Relaxed structures: amorphous Sb32Ge6S50Te12

A learned potential made each cell by melting and quenching, and DFT then relaxed it at 0 K.

A cell of the glass, with its volume free (6 Ge, 50 S, 32 Sb and 12 Te atoms), relaxed in r2SCAN+rVV10:
100
Lattice="14.2376 0 0 0 14.2376 0 0 0 14.2376" pbc="T T T"
Sb 9.645 14.23 0.104
S 6.262 6.888 0.191
Te 4.761 3.106 0.303
S 1.315 1.035 0.527
S 3.496 9.081 0.466
Te 8.905 2.653 0.924
S 8.43 9.623 1.22
Sb 1.331 7.574 1.447
Sb 13.122 13.742 1.557
S 9.987 6.499 1.653
Sb 10.788 10.069 1.732
Sb 2.557 11.432 1.71
S 4.93 12.312 1.691
Sb 0.241 2.892 1.756
S 0.061 9.663 1.804
Sb 5.299 8.346 1.941
S 13.313 6.385 1.962
Sb 3.389 1.235 2.214
Sb 6.643 4.149 2.265
Te 10.695 12.693 2.817
Sb 8.333 7.833 2.901
S 12.886 1.44 3.005
Sb 10.662 4.686 3.189
Sb 7.393 0.135 3.342
Te 4.313 5.93 3.337
S 2.085 2.92 3.418
S 1.647 13.36 3.361
Sb 12.962 8.233 3.628
S 3.146 10.278 3.823
Te 5.635 2.268 4.231
S 9.682 9.218 4.382
S 9.413 1.051 4.461
S 8.562 4.714 4.451
Ge 1.989 11.841 4.932
S 11.578 6.243 5.019
Te 1.021 7.264 4.966
S 6.901 12.845 5.214
S 0.042 10.907 5.41
S 6.203 8.399 5.576
Sb 13.644 5.032 5.655
Sb 5.855 6.019 5.759
Sb 9.206 12.993 6.193
S 12.322 13.803 6.193
Sb 8.69 2.611 6.275
Ge 8.3 9.079 6.352
S 11.063 3.093 6.604
S 3.08 12.847 6.594
S 11.673 10.117 6.895
S 2.892 9.231 7.002
Te 3.301 5.471 7.201
Sb 13.296 11.881 7.459
S 14.141 2.268 7.666
S 9.378 7.578 7.717
S 8.855 0.501 7.911
Sb 11.885 1.207 8.003
S 13.461 5.857 7.972
Sb 5.802 0.838 8.14
Sb 3.916 11.118 8.145
S 3.42 1.649 8.218
Te 8.114 11.157 8.276
Ge 3.512 7.718 8.523
Sb 10.428 9.434 8.946
S 6.521 3.005 9.002
Ge 13.763 3.943 9.051
S 5.617 8.01 9.059
Sb 4.04 3.621 9.597
S 1.879 11.367 9.556
S 11.454 12.561 10.053
Sb 7.683 5.968 10.227
S 2.043 7.538 10.189
S 1.323 4.288 10.314
S 12.112 3.212 10.414
S 6.017 13.944 10.411
Sb 2.941 13.97 10.605
S 0.556 0.329 10.907
Sb 9.099 12.472 10.936
S 11.757 6.978 11.061
S 13.505 9.765 11.07
Te 5.841 9.641 11.235
Sb 1.711 9.686 11.425
Ge 11.213 4.929 11.6
S 5.795 5.148 11.622
Te 8.336 8.405 11.565
S 9.31 0.666 11.694
Sb 6.94 1.53 11.84
S 3.48 1.912 11.809
S 9.032 4.548 11.825
Sb 12.887 11.984 12.028
Sb 1.04 2.47 12.104
Sb 4.476 6.969 12.724
S 3.196 12.617 12.816
S 6.763 11.189 13.067
Te 10.513 10.966 13.187
S 0.723 7.232 13.253
S 12.165 4.739 13.621
Sb 12.487 7.188 13.64
Ge 5.221 12.628 13.729
S 11.995 0.527 13.795
S 6.372 0.302 13.949
Te 2.696 4.883 14.043

A cell of the glass, with its volume free (6 Ge, 50 S, 32 Sb and 12 Te atoms), relaxed in r2SCAN+rVV10:
100
Lattice="14.3487 0 0 0 14.3487 0 0 0 14.3487" pbc="T T T"
Sb 10.299 5.195 0.071
Sb 5.85 5.338 0.299
S 9.455 12.934 0.286
Sb 11.744 1.4 0.569
S 11.439 7.314 0.791
S 4.145 7.877 0.895
Sb 13.772 12.596 1.145
S 0.892 6.437 1.179
S 13.901 2.383 1.275
S 12.199 10.664 1.28
S 8.763 9.829 1.514
Sb 6.158 12.241 1.548
Te 5.19 0.617 1.584
S 3.246 3.713 1.717
Sb 8.051 2.113 2.045
S 8.137 6.394 2.001
Ge 9.763 7.942 2.134
S 4.099 11.079 2.088
Sb 10.231 11.793 2.349
S 12.122 14.015 2.406
Te 10.594 3.692 2.526
Sb 2.662 5.885 2.753
Sb 0.325 9.379 2.989
Sb 2.88 13.161 2.961
S 0.52 11.914 3.323
S 6.793 3.604 3.48
Sb 4.303 2.534 3.68
S 7.108 12.197 3.809
Te 1.506 1.349 4.183
S 10.161 7.815 4.291
Sb 8.576 5.803 4.385
S 2.227 9.068 4.583
Sb 13.479 3.865 4.675
S 1.099 5.409 4.663
Te 6.036 7.165 4.798
S 13.161 9.184 4.941
Sb 5.349 10.839 4.929
S 3.671 12.706 5.258
S 10.773 0.817 5.419
Sb 12.077 13.144 5.856
Te 3.485 4.744 6.14
Ge 0.659 9.283 6.175
S 12.488 5.495 6.277
S 9.923 11.97 6.299
Sb 8.714 14.12 6.269
Te 5.089 0.766 6.5
S 13.552 2.297 6.619
Sb 2.23 0.984 6.877
S 6.556 11.563 6.979
S 0.958 11.302 7.13
S 7.426 4.631 7.355
S 2.165 3.349 7.599
S 10.181 3.61 7.631
Sb 5.858 6.717 7.569
S 0.656 7.609 7.611
S 4.061 8.991 7.629
Sb 5.428 3.319 7.658
Ge 12.364 3.817 7.743
S 12.09 9.977 8.242
S 12.755 13.583 8.239
S 7.566 8.237 8.476
Ge 13.621 11.568 8.612
S 9.133 0.068 8.684
Sb 5.927 10.076 8.837
Sb 9.946 10.755 9.306
Sb 8.983 2.423 9.421
Sb 2.137 8.459 9.402
S 13.292 4.319 9.741
Sb 11.546 7.23 9.743
S 2.736 6.124 9.802
S 6.037 13.559 9.852
Te 5.186 3.268 10.383
S 2.464 0.143 10.54
S 0.32 11.462 10.577
Sb 3.886 12.531 10.588
Sb 4.968 6.245 10.907
S 10.107 8.835 10.913
S 10.838 1.936 10.973
S 10.08 5.575 10.955
Ge 11.605 3.99 11.229
Te 10.819 12.686 11.184
Te 13.9 7.459 11.381
S 4.244 8.797 11.712
S 7.621 10.827 11.964
Sb 7.023 13.263 12.055
Sb 13.383 10.106 12.22
S 1.367 2.896 12.4
Sb 3.346 1.402 12.493
S 4.032 5.123 12.943
S 4.727 12.779 12.925
S 13.044 0.277 13.029
Te 7.461 7.101 13.041
Sb 9.857 10.91 13.174
S 12.392 4.203 13.299
Sb 5.68 9.225 13.637
Sb 2.28 7.467 13.686
Ge 0.418 1.461 13.791
Te 7.469 3.083 13.762
Te 1.313 10.302 13.885
S 2.072 0.063 14.236

A cell of the glass, with its volume free (6 Ge, 50 S, 32 Sb and 12 Te atoms), relaxed in r2SCAN+rVV10:
100
Lattice="14.2262 0 0 0 14.2262 0 0 0 14.2262" pbc="T T T"
S 14.009 6.68 0.071
Te 9.072 4.872 0.282
Te 5.298 4.958 0.275
Te 5.56 11.498 0.309
Sb 1.033 13.142 0.355
Te 9.485 10.616 0.547
Sb 13.767 9.143 0.613
S 3.11 8.523 0.809
Te 10.935 8.383 1.194
S 13.129 11.94 1.333
S 9.419 13.927 1.346
Te 7.109 8.054 1.742
Sb 12.13 0.91 2.046
Sb 3.338 10.949 1.957
S 0.075 2.298 2.167
Sb 8.468 1.914 2.356
S 1.729 5.426 2.545
Sb 4.335 7.601 2.615
Sb 13.613 4.729 2.801
S 10.711 2.783 2.858
Sb 8.284 12.571 3.129
Sb 4.131 13.546 3.391
S 7.345 4.377 3.533
S 1.682 13.499 3.475
S 13.552 7.807 3.709
S 4.371 9.779 3.83
S 10.69 5.857 3.87
Sb 11.046 8.296 4.102
S 10.424 11.647 4.05
S 12.62 0.029 4.296
Te 3.761 2.819 4.325
S 8.083 0.513 4.395
Te 7.782 8.336 4.385
Sb 0.548 1.184 4.541
Ge 8.577 5.832 4.586
Sb 2.113 5.069 4.958
S 13.97 4.306 5.209
Ge 13.906 8.388 5.842
S 4.291 12.771 5.753
Sb 5.875 3.77 6.004
S 7.525 11.672 6.043
S 5.029 6.116 6.063
S 13.254 10.518 6.095
Sb 1.462 11.222 6.082
S 1.863 8.423 6.15
Ge 9.785 11.544 6.185
Sb 10.01 3.278 6.644
S 8.688 5.377 6.823
Sb 6.27 13.697 6.815
S 0.419 13.587 6.891
S 12.55 7.077 7.04
S 9.847 9.458 6.979
S 10.693 13.204 7.349
S 5.034 9.494 7.354
Sb 6.459 7.357 7.647
Sb 13.002 1.741 7.761
S 8.525 1.809 7.959
Sb 2.313 0.488 8.107
S 4.653 3.033 8.151
S 0.999 2.561 8.347
S 1.889 11.151 8.478
S 2.115 5.657 8.578
Sb 11.71 8.854 8.551
Te 11.641 4.009 8.82
Sb 2.617 8.834 8.799
Sb 12.503 12.435 8.886
S 5.443 12.853 9.037
Ge 5.536 10.636 9.242
Ge 4.019 4.751 9.351
S 7.762 10.316 9.545
S 5.54 6.367 9.72
S 12.453 0.483 9.796
Te 9.861 7.031 9.85
S 0.347 8.37 10.022
Sb 8.691 12.849 10.061
Sb 8.7 2.704 10.24
S 1.796 13.739 10.325
Ge 1.207 6.404 10.504
S 10.757 11.56 10.552
S 4.239 9.906 10.832
S 6.566 1.586 10.864
S 3.773 3.53 11.202
S 13.999 4.854 11.199
S 9.777 0.831 11.588
Sb 8.855 9.078 11.571
Sb 1.278 1.413 11.793
S 2.764 6.91 12.015
S 7.614 12.456 12.252
Sb 12.445 6.348 12.449
Sb 3.958 12.402 12.353
Sb 7.173 5.406 12.457
S 7.007 7.9 12.64
S 12.782 9.877 12.668
Sb 7.618 0.619 12.87
S 13.757 0.162 13.043
S 1.795 11.383 12.976
Te 11.203 3.877 13.078
Sb 2.826 4.746 13.139
Sb 11.756 11.967 13.511
Te 3.397 0.86 13.64

A cell of the glass, with its volume free (6 Ge, 50 S, 32 Sb and 12 Te atoms), relaxed in r2SCAN+rVV10:
100
Lattice="14.3761 0 0 0 14.3761 0 0 0 14.3761" pbc="T T T"
Sb 9.834 2.869 0.035
S 12.269 3.113 0.256
Sb 3.674 8.764 0.413
S 14.081 6.2 0.716
Sb 4.542 1.007 0.871
S 6.945 1.273 0.977
S 1.093 2.806 1.843
Sb 9.876 6.865 2.15
S 11.625 8.532 2.059
S 7.094 4.443 2.209
S 5.454 9.074 2.226
S 8.804 12.882 2.19
Sb 0.617 0.469 2.298
S 2.108 8.183 2.289
Sb 10.745 14.24 2.728
S 9.739 2.224 3
Sb 13.232 6.891 2.977
S 11.402 5.232 3.131
Te 12.781 11.495 3.086
Sb 7.252 2.233 3.291
Ge 3.911 8.251 3.601
Te 3.015 0.137 3.963
Sb 6.852 6.115 4.05
Te 3.709 2.903 4.132
Te 0.936 11.513 4.144
S 4.36 6.129 4.259
S 13.766 0.879 4.368
S 9.438 10.483 4.51
S 10.161 13.818 5.139
S 3.282 9.565 5.286
S 9.613 7.068 5.472
Sb 11.551 11.077 5.614
S 6.917 4.288 5.706
S 12.758 8.785 5.745
S 6.34 11.974 5.731
Sb 11.059 1.625 5.886
S 6.576 8.573 5.871
Sb 0.921 13.889 5.912
Te 12.866 4.977 6.042
Ge 8.732 9.042 6.063
S 1.745 6.165 6.505
Sb 5.003 13.912 6.458
Sb 4.248 2.955 6.957
Sb 5.019 10.26 6.971
S 8.953 1.905 7.11
Sb 11.508 7.204 7.194
Te 1.513 2.361 7.253
Sb 8.839 4.346 7.326
Sb 3.985 5.885 7.499
Sb 0.699 8.946 7.542
S 3.246 12.706 7.535
Te 12.623 0.266 7.948
S 9.558 9.729 7.991
Sb 0.298 5.191 8.274
Sb 8.118 12.64 8.334
S 6.429 0.125 8.467
S 14.353 11.164 8.563
S 11.623 3.868 9.135
S 13.771 7.522 9.053
S 7.273 4.017 9.202
S 2.783 9.017 9.196
S 6.689 7.606 9.367
Sb 12.045 11.527 9.367
S 6.555 11.205 9.637
Sb 1.552 0.796 9.718
S 3.093 5.315 9.774
S 3.773 1.718 10.305
Sb 12.252 1.778 10.375
Ge 7.624 5.853 10.39
S 9.734 6.608 10.472
Sb 8.047 9.391 10.461
S 0.218 2.644 10.688
Te 9.286 13.878 10.678
Sb 5.035 13.995 10.664
Sb 3.629 7.461 10.935
Ge 10.967 4.827 11.052
S 11.634 9.715 11.079
S 12.745 12.912 11.311
Sb 0.657 9.595 11.452
Te 2.879 11.346 11.544
Te 7.231 1.053 11.715
S 9.833 3.132 11.863
S 12.857 5.552 11.96
S 6.665 5.186 12.258
S 1.696 7.607 12.511
Ge 12.25 11.168 12.67
Te 0.887 0.263 13.019
Te 6.575 9.48 13
S 4.712 13.521 13.607
S 14.102 10.426 13.671
Sb 1.581 2.923 13.797
S 4.053 2.915 13.84
S 10.595 0.481 14.008
Sb 2.468 12.485 14.039
Ge 12.333 5.285 14.131
Sb 6.751 6.868 14.082
Sb 8.943 13.023 14.092
S 10.206 6.018 14.18
S 4.338 6.449 14.331
S 10.865 11.419 14.365

A cell of the glass, with its volume free (6 Ge, 50 S, 32 Sb and 12 Te atoms), relaxed in r2SCAN+rVV10:
100
Lattice="14.3809 0 0 0 14.3809 0 0 0 14.3809" pbc="T T T"
S 7.963 6.097 0.23
Sb 6.549 1.713 0.327
Sb 0.551 14.256 0.287
S 1.74 2.093 0.439
S 13.544 11.092 0.535
S 3.698 10.228 0.563
Te 13.116 4.88 0.961
Sb 13.519 7.757 1.029
S 9.997 11.398 1.003
Sb 9.419 14.03 1.147
S 5.046 3.418 1.171
S 11.845 14.196 1.539
Te 9.346 2.746 1.792
S 6.786 11.534 1.906
S 2.234 13.442 1.907
Sb 1.641 5.333 2.106
Sb 1.924 11.004 2.157
Sb 8.283 8.471 2.301
Ge 5.062 10.134 2.298
Sb 11.96 11.838 2.342
S 1.067 7.644 2.637
S 11.7 8.155 2.722
S 5.881 8.155 2.852
Sb 10.94 5.881 3.244
S 5.929 0.352 3.334
Sb 4.432 2.708 3.447
S 3.876 5.403 3.541
S 8.58 6.382 3.623
Te 11.736 1.881 3.878
S 3.674 10.847 3.897
Ge 7.78 11.536 3.907
S 0.674 4.373 4.215
S 8.946 9.721 4.333
S 9.095 13.266 4.292
S 6.318 3.668 4.643
Sb 7.804 1.741 4.77
S 13.351 0.261 4.869
Ge 2.475 5.143 5.26
Sb 4.956 13.591 5.296
S 6.256 11.486 5.549
Te 0.743 11.435 5.586
Te 11.93 5.955 5.97
S 2.536 7.164 6.193
S 11.52 11.63 6.205
Sb 11.685 3.164 6.438
Ge 12.29 13.681 6.587
S 3.26 3.669 6.716
S 6.172 6.286 6.701
Sb 9.236 12.591 6.886
Sb 1.397 13.85 6.909
Sb 9.027 6.275 6.999
Te 6.68 0.53 7.109
Te 8.945 3.371 7.107
S 10.479 0.347 7.298
Sb 2.846 10.552 7.317
Sb 0.357 7.534 7.413
Sb 6.142 8.695 7.532
S 8.567 9.153 7.573
Sb 4.313 5.376 8.217
S 13.722 13.815 8.32
S 2.83 12.689 8.56
Sb 12.805 10.833 8.843
S 11.8 8.482 8.87
S 1.584 9.139 8.882
S 0.45 5.837 9.08
S 5.831 3.716 9.277
S 9.434 6.125 9.392
Sb 12.238 4.377 9.507
Sb 4.382 1.793 9.697
S 5.947 7.59 9.729
S 6.059 11.092 9.71
Sb 9.553 8.75 9.917
Te 10.382 11.796 9.881
S 14.078 2.773 10.104
S 10.606 2.593 10.317
S 6.317 0.511 10.557
Sb 12.415 1.143 11.038
Ge 5.583 9.395 11.028
Sb 13.575 7.824 11.227
Te 14.244 10.879 11.394
Sb 5.356 12.911 11.583
Sb 3.04 7.072 11.703
S 3.47 9.525 11.673
S 3.537 2.922 11.781
S 12.301 5.441 11.794
S 1.655 14.028 12.402
Sb 6.55 6.439 12.648
Te 9.394 0.177 12.738
Te 7.919 12.241 12.663
S 7.03 3.206 12.798
Sb 14.165 3.99 12.766
S 6.932 8.958 12.766
Te 11.271 8.527 12.883
S 0.975 7.214 13.015
Sb 11.908 11.304 12.977
Ge 2.981 1.281 13.146
S 12.663 2.108 13.328
Sb 9.166 4.115 13.672
S 4.328 6.471 13.723
S 4.75 0.131 13.891

A cell of the glass, with its volume free (6 Ge, 50 S, 32 Sb and 12 Te atoms), relaxed in r2SCAN+rVV10:
100
Lattice="14.3303 0 0 0 14.3303 0 0 0 14.3303" pbc="T T T"
S 0.563 2.408 0.156
Sb 10.475 9.168 0.168
Sb 14.014 5.222 0.35
S 13.19 7.733 0.283
S 14.317 13.41 0.315
Sb 6.562 10.354 0.514
Sb 0.082 10.963 0.615
Sb 6.552 4.236 0.751
S 11.951 11.09 0.762
S 3.2 8.577 0.922
Ge 7.004 1.079 1.042
S 8.882 10.973 1.082
S 11.857 4.259 1.286
S 6.819 8.019 1.384
Sb 12.824 1.949 1.492
S 5.328 2.343 1.845
S 10.42 7.86 2.219
Sb 3.238 11.61 2.233
S 4.423 5.467 2.392
S 0.695 5.248 2.587
S 8.225 0.174 2.693
S 5.67 11.255 2.671
Sb 4.734 7.92 2.784
S 3.072 14.012 2.779
Sb 11.761 12.536 3.439
S 14.176 11.846 3.525
Te 8.307 4.415 3.575
Sb 8.978 9.311 3.61
Sb 12.885 5.409 3.791
Sb 0.825 14.154 3.937
Te 13.736 8.513 4.167
Sb 6.49 13.91 4.344
Sb 5.556 4.344 4.356
Te 2.057 8.932 4.632
S 11.036 10.493 4.595
S 12.611 3.038 4.703
Te 2.273 2.618 5.066
S 9.338 7.508 5.319
S 8.294 12.487 5.281
Sb 8.935 2.481 5.579
S 6.233 9.514 5.609
S 5.399 6.412 5.695
S 6.658 1.55 5.826
Te 12.051 14.225 5.756
S 14.285 5.611 5.927
S 1.608 13.168 6.044
Sb 14.225 3.212 6.561
Sb 2.225 6.763 6.736
Ge 7.223 11.176 6.731
Sb 7.404 7.602 6.799
Sb 3.167 0.559 6.859
Sb 12.846 8.601 6.915
Sb 3.647 10.741 7.127
Sb 11.295 11.989 7.313
S 13.496 10.887 7.42
Te 8.269 4.282 7.68
S 8.734 10.108 8.012
S 5.662 12.091 8.018
Sb 4.537 4.111 8.085
S 0.55 7.919 8.199
S 4.041 8.529 8.215
S 11.931 5.229 8.438
S 2.203 4.637 8.455
S 8.436 13.967 8.455
S 11.349 1.911 8.599
S 1.602 0.806 8.731
S 2.393 11.47 9.111
Ge 10.304 0.188 9.546
S 4.926 2.118 9.605
Sb 10.294 3.855 9.644
S 11.781 12.879 9.596
Te 5.443 6.067 9.936
Sb 7.168 9.583 9.934
Sb 13.809 5.427 10.077
Sb 2.512 9.255 10.172
Ge 2.982 1.364 10.393
Te 9.236 7.68 10.5
Sb 7.352 13.878 10.694
S 12.638 7.359 11.04
S 13.859 0.433 11.334
S 9.395 0.747 11.512
Sb 6.86 4.211 11.46
S 3.499 13.809 11.468
S 2.104 3.018 11.613
Te 8.386 11.4 11.669
S 4.395 9.639 11.811
S 12.829 3.889 11.868
Te 0.106 10.546 12.056
Ge 0.07 2.339 12.268
Te 1.871 6.456 12.285
Ge 14.106 8.045 12.587
Te 8.217 6.475 12.73
Sb 12.466 13.56 13.018
S 5.058 4.023 13.098
Sb 4.304 7.631 13.219
Sb 3.714 0.037 13.876
S 11.363 1.177 14.044
S 3.268 11.957 14.132
S 6.173 13.81 14.051
S 8.249 2.522 14.268
